Relaxed structures from a DFT study of interstitial Ni in SiC (P63mc)

They can include metastable forms and reference structures, such as a clean host or a free molecule. Learned potentials proposed many of the starting structures, and made any amorphous part.

A periodic cell (C200NiSi200, charge +1, net moment 1 μB), relaxed in DD-r2SCAN (15.1% exact exchange):
401
Lattice="15.3472 0 0 -7.6736 13.2911 0 0 0 20.0951" pbc="T T T"
Si 6.138 0.003 -0.002
Si 4.606 2.657 -0.002
Si 7.671 2.657 -0.002
Ni -1.485 6.174 1.394
C 0.094 5.262 1.85
C 3.067 0.001 1.883
C 6.138 0.002 1.884
C 9.208 0 1.883
C 1.539 2.647 1.883
C 13.812 2.625 1.881
C 4.605 2.658 1.884
C 7.671 2.658 1.884
C 10.738 2.654 1.885
C 3.082 5.318 1.883
C 6.137 5.318 1.883
C 9.19 5.319 1.884
C 12.201 5.278 1.89
C 1.564 7.992 1.881
C 4.609 7.977 1.882
C 7.668 7.978 1.882
C 10.721 7.988 1.882
C -1.54 8.06 1.89
C -3.08 10.648 1.884
C 0.001 10.639 1.885
C 3.073 10.638 1.882
C 6.137 10.634 1.882
C 9.203 10.636 1.882
C 4.601 13.285 1.882
C 7.674 13.286 1.882
Si 0.009 1.756 2.517
Si 3.075 1.766 2.515
Si 6.138 1.773 2.514
Si 9.201 1.769 2.515
Si 12.265 1.754 2.517
Si 1.577 4.406 2.524
Si 4.612 4.428 2.515
Si 7.662 4.429 2.515
Si 10.698 4.419 2.525
Si 3.088 7.089 2.517
Si 6.138 7.09 2.514
Si 9.188 7.089 2.517
Si 4.606 9.749 2.513
Si 7.669 9.749 2.513
Si -4.615 9.764 2.517
Si -1.547 9.792 2.525
Si 1.544 9.767 2.517
Si -6.14 12.405 2.514
Si -3.074 12.416 2.515
Si -0.001 12.413 2.515
Si 3.068 12.406 2.514
Si 6.138 12.402 2.513
Si -1.581 4.324 2.591
Si -3.15 7.135 2.582
Si 0.07 7.182 2.591
C 0.001 1.771 4.406
C 3.071 1.771 4.404
C 6.138 1.773 4.403
C 9.206 1.772 4.404
C 12.276 1.771 4.406
C -1.536 4.422 4.434
C 1.544 4.425 4.407
C 4.606 4.43 4.404
C 7.671 4.43 4.404
C 10.734 4.428 4.408
C -3.078 7.093 4.43
C 0.007 7.094 4.434
C 3.071 7.089 4.406
C 6.138 7.089 4.403
C 9.205 7.09 4.406
C -4.606 9.749 4.406
C 1.535 9.749 4.406
C 4.603 9.748 4.403
C 7.672 9.748 4.403
C -1.537 9.756 4.408
C -6.14 12.405 4.403
C -3.071 12.408 4.404
C -0.001 12.407 4.404
C 3.068 12.406 4.403
C 6.138 12.405 4.403
Si 3.068 0 5.028
Si 6.138 0.002 5.027
Si 9.207 0.001 5.027
Si 13.812 2.639 5.046
Si 1.539 2.653 5.032
Si 4.605 2.658 5.027
Si 7.671 2.658 5.027
Si 10.738 2.654 5.031
Si 0.013 5.309 5.034
Si 3.076 5.316 5.032
Si 6.138 5.317 5.028
Si 9.2 5.317 5.032
Si 12.264 5.312 5.039
Si -1.537 7.989 5.039
Si 1.551 7.984 5.046
Si 4.607 7.977 5.028
Si 7.669 7.977 5.028
Si 10.727 7.984 5.044
Si -3.074 10.64 5.032
Si 0.001 10.639 5.031
Si 3.072 10.636 5.028
Si 6.138 10.633 5.026
Si 9.204 10.635 5.028
Si 4.603 13.288 5.028
Si 7.673 13.287 5.028
C -0.001 -0.001 6.91
C 3.069 0 6.909
C 6.138 0.001 6.909
C 9.208 0 6.909
C 12.277 0 6.91
C 1.535 2.657 6.911
C 4.604 2.658 6.908
C 7.673 2.659 6.909
C 10.742 2.658 6.911
C 13.812 2.655 6.918
C 0.001 5.316 6.91
C 3.071 5.317 6.911
C 6.138 5.317 6.909
C 9.206 5.317 6.911
C 12.275 5.316 6.914
C -1.536 7.977 6.914
C 1.538 7.977 6.918
C 4.604 7.976 6.91
C 7.672 7.976 6.91
C 10.739 7.977 6.917
C -6.14 10.634 6.91
C -3.071 10.634 6.911
C 0 10.634 6.911
C 3.069 10.634 6.91
C 6.138 10.633 6.909
Si 1.534 0.885 7.54
Si 4.604 0.886 7.538
Si 7.673 0.887 7.538
Si 10.742 0.885 7.54
Si 13.812 0.881 7.544
Si 0.002 3.542 7.542
Si 3.071 3.544 7.54
Si 6.138 3.545 7.538
Si 9.206 3.544 7.54
Si 12.275 3.542 7.543
Si -1.535 6.203 7.54
Si 1.538 6.202 7.542
Si 4.605 6.204 7.54
Si 7.671 6.204 7.54
Si 10.739 6.203 7.543
Si -3.072 8.864 7.543
Si 0.001 8.864 7.543
Si 3.073 8.864 7.544
Si 6.138 8.862 7.539
Si 9.204 8.864 7.543
Si -4.606 11.52 7.54
Si -1.536 11.521 7.54
Si 1.535 11.52 7.54
Si 4.604 11.519 7.539
Si 7.672 11.519 7.539
C 1.534 0.886 9.427
C 4.604 0.886 9.426
C 7.673 0.886 9.426
C 10.743 0.886 9.427
C 13.812 0.885 9.429
C 0 3.544 9.428
C 3.069 3.544 9.427
C 6.139 3.545 9.426
C 9.208 3.545 9.427
C 12.277 3.544 9.429
C -1.535 6.203 9.427
C 1.535 6.203 9.428
C 4.604 6.203 9.427
C 7.673 6.203 9.428
C 10.742 6.203 9.429
C -3.07 8.861 9.429
C 0 8.861 9.429
C 3.07 8.862 9.429
C 6.139 8.861 9.427
C 9.207 8.862 9.429
C -4.605 11.519 9.428
C -1.535 11.519 9.427
C 1.535 11.519 9.427
C 4.604 11.519 9.427
C 7.673 11.519 9.427
Si 0 -0.001 10.049
Si 3.069 0 10.048
Si 6.138 0.001 10.048
Si 9.208 0 10.048
Si 12.277 -0.001 10.049
Si -1.535 2.657 10.049
Si 1.535 2.657 10.048
Si 4.604 2.658 10.047
Si 7.673 2.658 10.048
Si 10.742 2.658 10.048
Si -3.07 5.316 10.048
Si 0 5.316 10.048
Si 3.07 5.316 10.048
Si 6.139 5.317 10.048
Si 9.207 5.316 10.048
Si -4.606 7.976 10.049
Si -1.535 7.975 10.048
Si 1.535 7.975 10.049
Si 4.605 7.975 10.049
Si 7.672 7.975 10.049
Si -6.14 10.634 10.049
Si -3.07 10.634 10.048
Si 0 10.634 10.048
Si 3.07 10.634 10.049
Si 6.138 10.633 10.049
C 0 -0.001 11.931
C 3.069 0 11.931
C 6.139 0 11.93
C 9.208 0 11.931
C 12.277 0 11.931
C -1.535 2.658 11.931
C 1.535 2.658 11.93
C 4.605 2.658 11.93
C 7.673 2.658 11.93
C 10.742 2.658 11.93
C -3.07 5.316 11.93
C 0 5.316 11.93
C 3.07 5.316 11.93
C 6.139 5.317 11.931
C 9.207 5.317 11.931
C -4.605 7.975 11.931
C -1.535 7.975 11.93
C 1.535 7.975 11.931
C 4.605 7.975 11.931
C 7.673 7.975 11.932
C -6.14 10.633 11.932
C -3.07 10.634 11.931
C 0 10.634 11.93
C 3.07 10.634 11.931
C 6.139 10.633 11.932
Si 0.001 1.771 12.557
Si 3.071 1.772 12.557
Si 6.139 1.772 12.558
Si 9.207 1.772 12.558
Si 12.277 1.771 12.557
Si -1.535 4.43 12.556
Si 1.536 4.43 12.555
Si 4.605 4.43 12.557
Si 7.673 4.43 12.558
Si 10.742 4.43 12.556
Si -3.07 7.089 12.556
Si 0 7.089 12.556
Si 3.071 7.089 12.557
Si 6.139 7.088 12.559
Si 9.207 7.089 12.558
Si -4.605 9.748 12.558
Si -1.535 9.748 12.556
Si 1.535 9.748 12.557
Si 4.604 9.747 12.559
Si 7.673 9.747 12.559
Si -6.139 12.405 12.559
Si -3.069 12.406 12.558
Si 0 12.406 12.558
Si 3.069 12.405 12.559
Si 6.139 12.405 12.559
C 0.001 1.771 14.446
C 3.072 1.771 14.446
C 6.139 1.772 14.449
C 9.207 1.772 14.448
C 12.276 1.771 14.446
C -1.535 4.43 14.446
C 1.537 4.429 14.444
C 4.606 4.429 14.446
C 7.673 4.43 14.448
C 10.741 4.429 14.446
C -3.07 7.089 14.446
C 0.001 7.089 14.446
C 3.071 7.088 14.446
C 6.139 7.088 14.449
C 9.207 7.088 14.447
C -4.604 9.748 14.447
C -1.535 9.749 14.446
C 1.535 9.749 14.446
C 4.604 9.747 14.449
C 7.673 9.747 14.449
C -6.139 12.405 14.449
C -3.069 12.406 14.448
C 0 12.406 14.448
C 3.069 12.405 14.449
C 6.139 12.405 14.449
Si 0 -0.001 15.067
Si 3.07 0 15.067
Si 6.139 0.001 15.068
Si 9.208 0 15.067
Si 12.277 -0.001 15.067
Si 1.538 2.656 15.062
Si 4.605 2.658 15.067
Si 7.673 2.658 15.068
Si 10.741 2.657 15.064
Si 13.812 2.655 15.06
Si 0.003 5.315 15.058
Si 3.073 5.315 15.062
Si 6.139 5.316 15.067
Si 9.206 5.316 15.064
Si 12.276 5.315 15.06
Si -4.606 7.976 15.062
Si -1.534 7.977 15.06
Si 1.537 7.976 15.06
Si 4.605 7.975 15.067
Si 7.673 7.975 15.068
Si -6.139 10.633 15.068
Si -3.07 10.635 15.064
Si 0 10.635 15.064
Si 3.07 10.634 15.067
Si 6.139 10.633 15.068
C 1.539 2.654 16.946
C 10.741 2.656 16.95
C 13.812 2.654 16.944
C 0.006 5.313 16.944
C 3.075 5.315 16.946
C 9.206 5.315 16.95
C 12.275 5.314 16.947
C -1.534 7.978 16.947
C 1.538 7.978 16.944
C 10.74 7.976 16.947
C -3.07 10.636 16.95
C 0.001 10.636 16.95
C 0 -0.001 16.953
C 3.071 0 16.952
C 6.139 0 16.954
C 9.208 0 16.953
C 12.277 0 16.953
C 4.605 2.658 16.953
C 7.673 2.658 16.954
C 6.14 5.316 16.952
C 4.605 7.975 16.953
C 7.673 7.975 16.953
C -6.139 10.633 16.953
C 3.07 10.634 16.953
C 6.139 10.633 16.953
Si -1.533 6.201 17.547
Si 1.536 0.883 17.578
Si 4.605 0.886 17.58
Si 7.673 0.886 17.581
Si 10.742 0.884 17.579
Si 13.812 0.882 17.577
Si 0.002 3.532 17.558
Si 3.072 3.543 17.577
Si 6.139 3.544 17.58
Si 9.207 3.544 17.578
Si 12.277 3.536 17.564
Si 1.546 6.207 17.558
Si 4.607 6.203 17.578
Si 7.672 6.203 17.579
Si 10.736 6.205 17.565
Si -3.076 8.866 17.565
Si 0.007 8.866 17.564
Si 3.073 8.863 17.577
Si 6.139 8.862 17.58
Si 9.205 8.862 17.578
Si -4.605 11.52 17.579
Si -1.535 11.521 17.578
Si 1.536 11.521 17.579
Si 4.605 11.519 17.58
Si 7.673 11.519 17.58
C 0.006 3.516 19.449
C -1.53 6.2 19.417
C 1.562 6.211 19.449
C 1.536 0.881 19.47
C 4.604 0.886 19.473
C 7.673 0.886 19.473
C 10.741 0.883 19.472
C 13.812 0.883 19.471
C 3.071 3.544 19.471
C 6.139 3.545 19.473
C 9.207 3.544 19.472
C 12.274 3.525 19.459
C 4.61 6.204 19.47
C 7.67 6.204 19.471
C 10.723 6.209 19.46
C -3.085 8.875 19.46
C 0.015 8.874 19.459
C 3.071 8.863 19.471
C 6.139 8.862 19.471
C 9.206 8.862 19.472
C -4.608 11.522 19.471
C -1.535 11.52 19.472
C 1.537 11.522 19.472
C 4.604 11.519 19.471
C 7.672 11.519 19.471
Si 0.074 5.274 20.007
Si 12.216 5.282 20.032
Si -1.535 8.045 20.032
Si 3.07 0 20.093
Si 9.207 0.001 20.093
Si 1.544 2.645 20.09
Si 10.734 2.648 20.092
Si 13.813 2.651 20.085
Si 3.086 5.315 20.09
Si 6.139 5.316 20.093
Si 9.193 5.315 20.093
Si 1.542 7.978 20.085
Si 4.607 7.976 20.092
Si 7.67 7.976 20.092
Si 10.736 7.979 20.088
Si -6.142 10.635 20.092
Si -3.076 10.647 20.093
Si 0.004 10.646 20.092
Si 3.071 10.636 20.092
Si 6.138 10.633 20.093
Si -7.673 13.288 20.092
Si 4.602 13.288 20.092

A periodic cell (C200NiSi200), relaxed in DD-r2SCAN (15.1% exact exchange):
401
Lattice="15.3472 0 0 -7.6736 13.2911 0 0 0 20.0951" pbc="T T T"
Si 6.149 -0.001 0.002
Si 9.208 0 0
Si 12.267 -0.001 0.002
Si 7.674 2.659 -0.001
Si 10.741 2.659 -0.001
Si -3.071 5.318 -0.001
Si -0.004 5.326 0.002
Si 3.073 5.326 0.002
Si 6.139 5.318 -0.001
Si 9.208 5.317 -0.001
Si -4.604 7.974 -0.001
Si -1.535 7.975 0
Si 1.534 7.976 0.001
Si 4.604 7.975 0
Si 7.673 7.974 -0.001
Si -3.064 10.625 0.002
Si 0.001 10.633 0.001
Si 3.068 10.633 0.001
Si 6.132 10.625 0.002
Ni 1.534 0.886 1.274
C 9.208 0 1.884
C 4.624 2.67 1.881
C 7.677 2.66 1.883
C 10.738 2.66 1.883
C 13.792 2.67 1.881
C 1.534 2.752 1.917
C -3.073 5.32 1.883
C -0.005 5.331 1.886
C 3.074 5.331 1.886
C 6.141 5.32 1.883
C 9.208 5.317 1.883
C -4.604 7.971 1.883
C -1.535 7.975 1.884
C 1.534 7.977 1.885
C 4.604 7.975 1.884
C 7.672 7.971 1.883
C -3.06 10.622 1.886
C 0.002 10.632 1.885
C 3.067 10.632 1.885
C 6.129 10.622 1.886
C 9.208 10.61 1.881
C -4.524 13.245 1.917
C 7.593 13.245 1.917
C -1.521 13.289 1.886
C 4.589 13.289 1.886
Si 6.149 1.77 2.513
Si 9.208 1.772 2.512
Si 12.266 1.77 2.513
Si -1.539 4.441 2.513
Si 4.607 4.441 2.513
Si 7.674 4.431 2.512
Si 10.742 4.431 2.512
Si 1.534 4.461 2.523
Si -3.07 7.089 2.512
Si -0.003 7.095 2.514
Si 3.071 7.096 2.514
Si 6.138 7.089 2.512
Si 9.208 7.088 2.512
Si -4.597 9.739 2.513
Si -1.531 9.742 2.514
Si 1.534 9.747 2.514
Si 4.599 9.742 2.514
Si 7.666 9.739 2.513
Si -3.044 12.39 2.523
Si 0.006 12.404 2.514
Si 3.062 12.404 2.514
Si 6.112 12.39 2.523
Si -0.056 1.805 2.559
Si 3.124 1.805 2.559
Si -6.139 12.342 2.559
C -0.005 1.775 4.426
C 3.074 1.775 4.426
C 6.139 1.772 4.405
C 9.208 1.772 4.403
C 12.276 1.772 4.405
C -1.535 4.432 4.405
C 1.534 4.444 4.412
C 4.604 4.432 4.405
C 7.673 4.431 4.403
C 10.742 4.431 4.403
C -3.07 7.089 4.403
C -0.001 7.092 4.405
C 3.069 7.092 4.405
C 6.138 7.089 4.403
C 9.208 7.089 4.403
C -4.604 9.747 4.405
C -1.533 9.745 4.405
C 1.534 9.747 4.404
C 4.601 9.745 4.405
C 7.672 9.747 4.405
C -6.139 12.4 4.426
C -3.058 12.399 4.412
C 0.002 12.404 4.405
C 3.066 12.404 4.405
C 6.127 12.399 4.412
Si 6.143 -0.001 5.029
Si 9.208 0 5.026
Si 12.273 -0.001 5.029
Si 1.534 2.669 5.028
Si 4.61 2.663 5.036
Si 7.674 2.659 5.025
Si 10.741 2.659 5.025
Si 13.805 2.663 5.035
Si -3.071 5.318 5.025
Si -0.001 5.322 5.029
Si 3.07 5.322 5.029
Si 6.139 5.318 5.025
Si 9.208 5.317 5.024
Si -4.604 7.974 5.025
Si -1.535 7.975 5.026
Si 1.534 7.976 5.025
Si 4.603 7.975 5.026
Si 7.673 7.974 5.025
Si -3.066 10.63 5.029
Si 0.001 10.633 5.025
Si 3.068 10.633 5.025
Si 6.134 10.63 5.029
Si 9.208 10.625 5.035
Si -4.596 13.286 5.028
Si 7.664 13.286 5.028
C 3.071 -0.001 6.912
C 6.14 0.001 6.912
C 9.208 0.001 6.91
C 12.275 0.001 6.912
C 15.344 -0.001 6.912
C 1.534 2.661 6.911
C 4.607 2.66 6.915
C 7.674 2.659 6.909
C 10.742 2.659 6.909
C 13.809 2.66 6.915
C -3.071 5.317 6.909
C -0.002 5.318 6.912
C 3.071 5.318 6.912
C 6.139 5.317 6.909
C 9.208 5.317 6.908
C -4.605 7.974 6.909
C -1.536 7.975 6.91
C 1.534 7.975 6.909
C 4.604 7.975 6.91
C 7.673 7.974 6.909
C -3.069 10.631 6.912
C 0 10.633 6.909
C 3.069 10.633 6.909
C 6.138 10.631 6.912
C 9.208 10.63 6.915
Si 1.534 0.886 7.536
Si 4.605 0.886 7.539
Si 7.674 0.887 7.539
Si 10.741 0.887 7.539
Si 13.81 0.886 7.539
Si -0.001 3.546 7.539
Si 3.07 3.546 7.539
Si 6.141 3.546 7.54
Si 9.208 3.545 7.537
Si 12.275 3.546 7.54
Si -1.536 6.203 7.539
Si 1.534 6.204 7.538
Si 4.605 6.203 7.539
Si 7.673 6.203 7.537
Si 10.742 6.203 7.537
Si -3.07 8.86 7.539
Si -0.001 8.861 7.537
Si 3.069 8.861 7.537
Si 6.138 8.86 7.539
Si 9.208 8.858 7.54
Si -4.604 11.518 7.539
Si -1.535 11.519 7.538
Si 1.534 11.52 7.537
Si 4.603 11.519 7.538
Si 7.672 11.518 7.539
C 1.534 0.886 9.426
C 4.604 0.887 9.428
C 7.674 0.887 9.428
C 10.742 0.887 9.428
C 13.811 0.887 9.428
C -0.001 3.545 9.428
C 3.07 3.545 9.428
C 6.14 3.545 9.428
C 9.208 3.545 9.427
C 12.276 3.545 9.428
C -1.536 6.203 9.428
C 1.534 6.203 9.427
C 4.605 6.203 9.428
C 7.673 6.203 9.427
C 10.742 6.203 9.427
C -3.07 8.86 9.428
C -0.001 8.861 9.427
C 3.069 8.861 9.427
C 6.139 8.86 9.428
C 9.208 8.86 9.428
C -4.604 11.519 9.428
C -1.535 11.519 9.427
C 1.534 11.52 9.427
C 4.603 11.519 9.427
C 7.673 11.519 9.428
Si -0.001 0 10.046
Si 3.069 0 10.046
Si 6.139 0.001 10.047
Si 9.208 0.001 10.048
Si 12.276 0 10.047
Si -1.536 2.659 10.047
Si 1.534 2.659 10.046
Si 4.605 2.659 10.047
Si 7.674 2.659 10.048
Si 10.742 2.659 10.048
Si -3.071 5.317 10.048
Si -0.001 5.317 10.047
Si 3.069 5.317 10.047
Si 6.139 5.317 10.048
Si 9.208 5.317 10.048
Si -4.605 7.974 10.048
Si -1.535 7.975 10.048
Si 1.534 7.975 10.047
Si 4.604 7.975 10.048
Si 7.673 7.974 10.048
Si -6.139 10.632 10.047
Si -3.07 10.632 10.047
Si 0 10.633 10.047
Si 3.069 10.633 10.047
Si 6.138 10.632 10.047
C -0.001 0 11.929
C 3.069 0 11.929
C 6.139 0 11.93
C 9.208 0 11.931
C 12.276 0 11.93
C -1.536 2.659 11.93
C 1.534 2.659 11.929
C 4.605 2.659 11.93
C 7.674 2.659 11.932
C 10.742 2.659 11.932
C -3.07 5.317 11.932
C -0.001 5.318 11.93
C 3.069 5.318 11.93
C 6.139 5.317 11.932
C 9.208 5.317 11.932
C -4.605 7.974 11.932
C -1.535 7.975 11.931
C 1.534 7.975 11.931
C 4.604 7.975 11.931
C 7.673 7.974 11.932
C -6.139 10.632 11.93
C -3.069 10.632 11.93
C 0 10.633 11.931
C 3.069 10.633 11.931
C 6.138 10.632 11.93
Si -0.001 1.773 12.556
Si 3.069 1.773 12.556
Si 6.139 1.772 12.558
Si 9.208 1.772 12.56
Si 12.277 1.772 12.558
Si -1.535 4.431 12.558
Si 1.534 4.432 12.556
Si 4.604 4.431 12.558
Si 7.673 4.431 12.56
Si 10.742 4.431 12.56
Si -3.07 7.089 12.56
Si 0 7.09 12.559
Si 3.069 7.09 12.559
Si 6.138 7.089 12.56
Si 9.208 7.089 12.56
Si -4.604 9.747 12.558
Si -1.535 9.747 12.559
Si 1.534 9.747 12.559
Si 4.603 9.747 12.559
Si 7.673 9.747 12.558
Si -6.139 12.405 12.556
Si -3.069 12.405 12.556
Si 0 12.405 12.559
Si 3.068 12.405 12.559
Si 6.137 12.405 12.556
C -0.001 1.773 14.444
C 3.07 1.773 14.444
C 6.139 1.772 14.447
C 9.208 1.772 14.45
C 12.276 1.772 14.447
C -1.535 4.432 14.447
C 1.534 4.434 14.443
C 4.604 4.432 14.447
C 7.673 4.431 14.45
C 10.743 4.431 14.45
C -3.07 7.089 14.449
C 0 7.09 14.448
C 3.069 7.09 14.448
C 6.138 7.089 14.449
C 9.208 7.089 14.45
C -4.604 9.746 14.447
C -1.534 9.747 14.448
C 1.534 9.747 14.449
C 4.602 9.747 14.448
C 7.672 9.746 14.447
C -6.139 12.405 14.444
C -3.067 12.404 14.443
C 0.001 12.405 14.448
C 3.068 12.405 14.448
C 6.135 12.404 14.443
Si 6.14 -0.001 15.067
Si 9.208 0 15.07
Si 12.276 -0.001 15.067
Si -1.536 2.659 15.064
Si 1.534 2.662 15.06
Si 4.604 2.659 15.065
Si 7.673 2.658 15.07
Si 10.742 2.658 15.07
Si -3.07 5.317 15.07
Si 0 5.319 15.066
Si 3.069 5.319 15.067
Si 6.138 5.317 15.07
Si 9.208 5.317 15.07
Si -4.604 7.975 15.07
Si -1.535 7.975 15.069
Si 1.534 7.976 15.07
Si 4.603 7.975 15.069
Si 7.673 7.975 15.07
Si -6.139 10.632 15.064
Si -3.068 10.632 15.067
Si 0 10.633 15.07
Si 3.068 10.633 15.07
Si 6.137 10.632 15.067
Si -4.601 13.29 15.06
Si 7.67 13.29 15.06
C 1.534 2.664 16.939
C 4.606 2.66 16.947
C 13.81 2.66 16.947
C -0.001 5.32 16.95
C 3.069 5.32 16.95
C 9.208 10.631 16.947
C -4.6 13.289 16.939
C 7.668 13.289 16.939
C 6.141 -0.001 16.95
C 9.208 0 16.954
C 12.275 -0.001 16.95
C 7.673 2.658 16.954
C 10.742 2.658 16.954
C -3.07 5.317 16.954
C 6.138 5.317 16.954
C 9.208 5.317 16.954
C -4.604 7.975 16.954
C -1.535 7.975 16.953
C 1.534 7.975 16.954
C 4.603 7.975 16.954
C 7.673 7.975 16.954
C -3.068 10.632 16.95
C 0 10.633 16.954
C 3.069 10.633 16.954
C 6.136 10.632 16.95
Si 1.534 0.887 17.549
Si 4.608 0.888 17.57
Si 7.674 0.886 17.582
Si 10.741 0.886 17.582
Si 13.808 0.888 17.57
Si -0.004 3.547 17.57
Si 3.072 3.547 17.57
Si 6.139 3.545 17.581
Si 9.208 3.545 17.582
Si 12.276 3.545 17.581
Si -1.535 6.204 17.582
Si 1.534 6.203 17.581
Si 4.604 6.204 17.582
Si 7.673 6.203 17.582
Si 10.742 6.203 17.582
Si -3.069 8.86 17.582
Si 0 8.861 17.583
Si 3.069 8.861 17.583
Si 6.138 8.86 17.582
Si 9.208 8.86 17.581
Si -4.604 11.515 17.57
Si -1.535 11.519 17.582
Si 1.534 11.519 17.583
Si 4.603 11.519 17.582
Si 7.672 11.515 17.57
C 1.534 0.887 19.381
C 4.623 0.891 19.461
C 7.677 0.887 19.472
C 10.739 0.887 19.472
C 13.793 0.891 19.461
C 6.139 3.545 19.472
C 9.208 3.545 19.472
C 12.276 3.545 19.472
C -0.014 3.559 19.461
C 3.083 3.559 19.461
C -1.537 6.206 19.472
C 1.534 6.204 19.473
C 4.606 6.206 19.472
C 7.674 6.202 19.472
C 10.742 6.203 19.472
C -3.068 8.858 19.472
C 0 8.861 19.474
C 3.069 8.861 19.474
C 6.137 8.858 19.472
C 9.208 8.86 19.472
C -4.599 11.5 19.461
C -1.534 11.519 19.473
C 1.534 11.519 19.474
C 4.602 11.519 19.473
C 7.668 11.5 19.461
Si 1.534 2.719 20.05
Si -4.552 13.261 20.05
Si 7.621 13.261 20.05
Si -1.537 2.659 20.092
Si 4.605 2.659 20.093
Si -6.139 10.632 20.092
